Relaxed structures: Fm-3m Mg2Si(110) on Fm-3m PbTe(100)

3 cells of Mg2Si(110) on 4 of PbTe(100), with [001] along [001]; the film is strained by +2.9% and −2.9% in the plane and +0.3% along its normal. The learned potential PET-MAD placed the film on the substrate, for up to three pairs of terminations. DFT then relaxed up to 6 Å on each side of the interface, with the rest of the substrate held and the rest of the film rigid, and the same atoms of each slab alone.

The interface (60 Mg, 28 Pb, 30 Si and 28 Te atoms), relaxed in r2SCAN+rVV10:
146
Lattice="4.6017 4.6017 0 -9.2034 9.2034 0 0 0 56" pbc="T T F"
Te 2.296 2.303 6.831
Te -2.306 6.905 6.831
Te 2.296 6.905 6.831
Te -2.306 11.506 6.831
Pb -0.006 0.011 6.981
Pb -4.607 4.613 6.981
Pb -0.006 4.613 6.981
Pb -4.607 9.214 6.981
Pb -2.298 2.302 9.953
Pb -6.9 6.903 9.953
Pb -2.298 6.903 9.953
Pb -6.9 11.505 9.953
Te 0 4.597 10.052
Te -4.602 9.199 10.052
Te 0 9.199 10.052
Te -4.602 13.801 10.052
Pb 0 0 13.346
Te -2.301 2.301 13.346
Te 2.301 2.301 13.346
Pb -4.602 4.602 13.346
Pb 0 4.602 13.346
Te -6.902 6.903 13.346
Te -2.301 6.902 13.346
Pb -4.602 9.203 13.346
Te 0 0 16.6
Pb -2.301 2.301 16.6
Pb 2.301 2.301 16.6
Te -4.602 4.602 16.6
Te 0 4.602 16.6
Pb -6.902 6.903 16.6
Pb -2.301 6.902 16.6
Te -4.602 9.203 16.6
Pb 0 0 19.854
Te -2.301 2.301 19.854
Te 2.301 2.301 19.854
Pb -4.602 4.602 19.854
Pb 0 4.602 19.854
Te -6.902 6.903 19.854
Te -2.301 6.902 19.854
Pb -4.602 9.203 19.854
Pb 2.224 6.82 22.934
Pb -6.8 11.523 22.929
Te -4.63 9.221 22.976
Te -4.635 13.739 22.995
Te -0.037 4.601 23.053
Pb -2.354 6.872 23.091
Te -0.039 9.152 23.122
Pb -6.841 6.917 23.151
Pb 0.119 1.975 25.654
Pb -0.992 10.11 26.046
Te -3.31 7.524 26.218
Pb -4.174 10.535 26.262
Te 2.443 4.399 26.619
Pb 0.118 6.941 26.554
Te -7.113 9.211 26.851
Te -1.706 3.97 27.085
Mg -2.799 7.477 29.005
Si -3.196 10.17 29.038
Mg 0.169 4.408 29.144
Mg -0.536 9.623 29.078
Mg -5.95 10.514 29.072
Mg -3.665 12.789 29.137
Si 2.87 3.996 29.158
Mg 2.453 6.702 29.155
Si -0.179 7.024 29.308
Si -4.039 6.313 31.232
Mg -0.547 0.613 31.32
Mg 1.668 2.83 31.323
Mg -6.705 6.705 31.268
Mg -4.377 9 31.251
Si -7.074 9.389 31.317
Si -0.966 3.237 31.374
Mg -3.629 3.629 31.373
Mg -1.381 5.893 31.362
Si 2.887 4 33.503
Mg -2.896 7.462 33.528
Mg -8.225 8.229 33.533
Mg -0.59 9.767 33.528
Si -3.261 10.144 33.525
Mg -5.943 10.512 33.531
Mg 0.189 4.385 33.552
Mg 2.491 6.685 33.556
Si -0.207 7.077 33.567
Mg 1.732 2.863 35.775
Si -0.96 3.239 35.774
Mg 4.017 5.148 35.774
Mg -1.336 5.931 35.775
Si -4.028 6.307 35.774
Mg 0.949 8.216 35.774
Mg -4.404 8.999 35.775
Si -7.096 9.375 35.774
Mg -2.119 11.284 35.774
Si 2.875 4.006 38.016
Mg 0.182 4.381 38.016
Mg 2.499 6.698 38.017
Si -0.193 7.074 38.016
Mg -2.886 7.449 38.016
Mg -0.569 9.766 38.017
Si -3.261 10.142 38.016
Mg -5.954 10.517 38.016
Mg -3.637 12.834 38.017
Mg 1.732 2.863 40.259
Si -0.96 3.239 40.258
Mg 4.017 5.148 40.258
Mg -1.336 5.931 40.259
Si -4.028 6.307 40.258
Mg 0.949 8.216 40.258
Mg -4.404 8.999 40.259
Si -7.096 9.375 40.258
Mg -2.119 11.284 40.258
Si 2.875 4.006 42.5
Mg 0.182 4.381 42.501
Mg 2.499 6.698 42.501
Si -0.193 7.074 42.5
Mg -2.886 7.449 42.501
Mg -0.569 9.766 42.501
Si -3.261 10.142 42.5
Mg -5.954 10.517 42.501
Mg -3.637 12.834 42.501
Mg 1.732 2.863 44.743
Si -0.96 3.239 44.742
Mg 4.017 5.148 44.743
Mg -1.336 5.931 44.743
Si -4.028 6.307 44.742
Mg 0.949 8.216 44.743
Mg -4.404 8.999 44.743
Si -7.096 9.375 44.742
Mg -2.119 11.284 44.743
Mg -2.085 2.111 46.99
Si 2.876 4.007 47.034
Mg 0.164 4.362 46.99
Mg -5.153 5.179 46.99
Si -0.192 7.074 47.034
Mg -2.904 7.43 46.99
Mg -8.221 8.247 46.99
Si -3.26 10.142 47.034
Mg -5.971 10.498 46.99
Mg -0.48 0.647 49.127
Mg 1.624 2.752 49.126
Mg -3.548 3.715 49.127
Mg -1.444 5.82 49.126
Mg -6.616 6.782 49.127
Mg -4.512 8.888 49.126
Si -0.963 3.232 49.216
Si -4.031 6.3 49.216
Si -7.098 9.367 49.216

The strained slab of Fm-3m Mg2Si(110) alone (60 Mg and 30 Si atoms), relaxed in r2SCAN+rVV10:
90
Lattice="4.6017 4.6017 0 -9.2034 9.2034 0 0 0 33.6" pbc="T T F"
Si 2.835 3.998 6.733
Si -0.233 7.065 6.733
Si -3.3 10.132 6.733
Mg 0.249 4.48 6.823
Mg 2.352 6.583 6.823
Mg -2.819 7.547 6.824
Mg -0.716 9.651 6.824
Mg -5.885 10.615 6.823
Mg -3.784 12.718 6.823
Si -1 3.233 8.914
Si -4.068 6.301 8.914
Si -7.136 9.369 8.914
Mg 1.713 2.877 8.962
Mg 3.957 5.122 8.962
Mg -1.355 5.945 8.962
Mg 0.889 8.19 8.963
Mg -4.422 9.012 8.962
Mg -2.179 11.257 8.962
Si 2.835 4 11.229
Mg 0.149 4.382 11.195
Mg 2.453 6.685 11.194
Si -0.233 7.068 11.231
Mg -2.919 7.451 11.195
Mg -0.616 9.754 11.194
Si -3.301 10.136 11.23
Mg -5.987 10.518 11.195
Mg -3.683 12.821 11.194
Mg 1.69 2.859 13.426
Si -1.002 3.234 13.426
Mg 3.975 5.143 13.426
Mg -1.378 5.926 13.426
Si -4.069 6.302 13.426
Mg 0.907 8.211 13.426
Mg -4.445 8.994 13.426
Si -7.137 9.37 13.426
Mg -2.161 11.279 13.426
Si 2.833 4.001 15.668
Mg 0.14 4.376 15.668
Mg 2.457 6.693 15.668
Si -0.235 7.069 15.668
Mg -2.928 7.444 15.668
Mg -0.611 9.761 15.668
Si -3.303 10.137 15.668
Mg -5.995 10.512 15.668
Mg -3.679 12.829 15.668
Mg 1.69 2.859 17.911
Si -1.002 3.234 17.91
Mg 3.975 5.143 17.91
Mg -1.378 5.926 17.911
Si -4.069 6.302 17.91
Mg 0.907 8.211 17.91
Mg -4.445 8.994 17.911
Si -7.137 9.37 17.91
Mg -2.161 11.279 17.91
Si 2.833 4.001 20.152
Mg 0.14 4.376 20.152
Mg 2.457 6.693 20.153
Si -0.235 7.069 20.152
Mg -2.928 7.444 20.152
Mg -0.611 9.761 20.153
Si -3.303 10.137 20.152
Mg -5.995 10.512 20.152
Mg -3.679 12.829 20.153
Mg 1.69 2.859 22.395
Si -1.002 3.234 22.394
Mg 3.975 5.143 22.394
Mg -1.378 5.926 22.395
Si -4.069 6.302 22.394
Mg 0.907 8.211 22.394
Mg -4.445 8.994 22.395
Si -7.137 9.37 22.394
Mg -2.161 11.279 22.394
Mg 0.123 4.358 24.642
Mg 2.475 6.708 24.641
Mg -2.945 7.426 24.642
Mg -0.593 9.776 24.641
Mg -6.013 10.493 24.642
Mg -3.661 12.844 24.641
Si 2.834 4.002 24.685
Si -0.233 7.07 24.685
Si -3.301 10.138 24.685
Mg -0.522 0.642 26.778
Mg 1.582 2.748 26.777
Mg -3.59 3.71 26.778
Mg -1.486 5.816 26.777
Mg -6.657 6.778 26.778
Mg -4.553 8.883 26.777
Si -1.005 3.227 26.867
Si -4.072 6.295 26.867
Si -7.14 9.363 26.867
